Relaxed structures from a DFT study of one Kr atom on free-standing graphene with a six-atom hole (one ring) whose 6 rim atoms are replaced by O

They can include metastable forms, forms that only their symmetry keeps from distorting, and reference structures, such as a clean host or a free molecule. Many lattices were held, and may come from another functional. Learned potentials proposed many of the starting structures, and made any amorphous part.

A sheet (60 C, 1 Kr and 6 O atoms), relaxed in r2SCAN+rVV10:
67
Lattice="14.7365 0 0 -7.3683 12.7622 0 0 0 14" pbc="T T F"
C 3.646 0.704 5.908
C 6.127 0.708 5.911
C 8.61 0.707 5.91
C 11.091 0.704 5.907
O 2.446 1.412 5.903
C 4.89 1.403 5.91
C 7.368 1.421 5.911
C 9.847 1.403 5.909
O 12.291 1.412 5.902
O 0 2.824 5.903
C 2.432 2.805 5.908
C 4.901 2.83 5.91
C 7.368 2.829 5.91
C 9.836 2.83 5.909
C 12.304 2.805 5.907
C -1.213 3.509 5.907
C 1.213 3.509 5.908
C 3.66 3.533 5.91
C 6.128 3.538 5.91
C 8.609 3.538 5.91
C 11.077 3.533 5.909
C -1.23 4.936 5.91
C 1.23 4.936 5.91
C 3.676 4.952 5.911
C 6.134 4.967 5.91
C 8.602 4.967 5.91
C 11.061 4.952 5.91
C -2.451 5.66 5.911
C 0 5.659 5.91
C 2.451 5.66 5.911
C 4.915 5.671 5.911
C 7.368 5.687 5.91
C 9.822 5.671 5.911
C -2.453 7.092 5.911
C 0 7.076 5.91
C 2.454 7.092 5.911
C 4.917 7.103 5.91
C 7.368 7.103 5.909
C 9.819 7.103 5.911
C -3.692 7.81 5.911
C -1.234 7.796 5.91
C 1.234 7.796 5.91
C 3.692 7.81 5.91
C 6.138 7.827 5.909
C 8.598 7.826 5.909
C -3.709 9.229 5.91
C -1.24 9.224 5.91
C 1.241 9.224 5.91
C 3.709 9.229 5.909
C 6.155 9.253 5.907
C 8.582 9.253 5.907
C -2.467 9.933 5.91
C 0 9.933 5.91
C 2.468 9.933 5.909
O 7.368 9.938 5.902
C -4.936 9.957 5.908
C 4.936 9.957 5.907
C 0 11.341 5.911
O -4.922 11.35 5.903
C -2.479 11.359 5.91
C 2.479 11.359 5.909
O 4.922 11.35 5.902
C -3.723 12.059 5.908
C -1.241 12.055 5.911
C 1.242 12.055 5.91
C 3.723 12.059 5.907
Kr -7.367 12.759 8.098

A sheet (60 C, 1 Kr and 6 O atoms), relaxed in r2SCAN+rVV10:
67
Lattice="14.7365 0 0 -7.3683 12.7622 0 0 0 14" pbc="T T F"
Kr 14.723 0.012 5.886
C 3.646 0.704 8.108
C 6.127 0.708 8.106
C 8.61 0.708 8.106
C 11.091 0.704 8.109
O 2.446 1.412 8.112
C 4.89 1.403 8.106
C 7.368 1.421 8.106
C 9.847 1.403 8.107
O 12.291 1.412 8.114
O 0 2.824 8.112
C 2.432 2.805 8.108
C 4.901 2.83 8.107
C 7.368 2.829 8.107
C 9.836 2.83 8.107
C 12.305 2.806 8.109
C -1.213 3.509 8.108
C 1.214 3.509 8.108
C 3.66 3.533 8.107
C 6.128 3.538 8.107
C 8.609 3.538 8.107
C 11.077 3.533 8.107
C -1.23 4.936 8.107
C 1.23 4.936 8.107
C 3.676 4.952 8.106
C 6.134 4.967 8.107
C 8.602 4.967 8.107
C 11.061 4.952 8.106
C -2.451 5.66 8.106
C 0 5.659 8.107
C 2.451 5.66 8.106
C 4.915 5.671 8.106
C 7.368 5.687 8.107
C 9.822 5.671 8.106
C -2.453 7.092 8.106
C 0 7.076 8.107
C 2.454 7.092 8.106
C 4.918 7.103 8.106
C 7.368 7.104 8.107
C 9.819 7.103 8.106
C -3.692 7.81 8.106
C -1.234 7.796 8.106
C 1.234 7.796 8.107
C 3.692 7.81 8.106
C 6.139 7.827 8.107
C 8.598 7.827 8.107
C -3.709 9.229 8.107
C -1.24 9.225 8.107
C 1.241 9.225 8.107
C 3.709 9.229 8.107
C 6.155 9.254 8.109
C 8.582 9.254 8.109
C -2.467 9.933 8.107
C 0 9.933 8.107
C 2.468 9.933 8.107
O 7.369 9.938 8.113
C -4.936 9.957 8.108
C 4.936 9.957 8.109
C 0 11.342 8.106
O -4.923 11.351 8.112
C -2.479 11.36 8.107
C 2.479 11.36 8.107
O 4.923 11.351 8.114
C -3.723 12.059 8.108
C -1.241 12.055 8.106
C 1.242 12.055 8.106
C 3.723 12.059 8.109
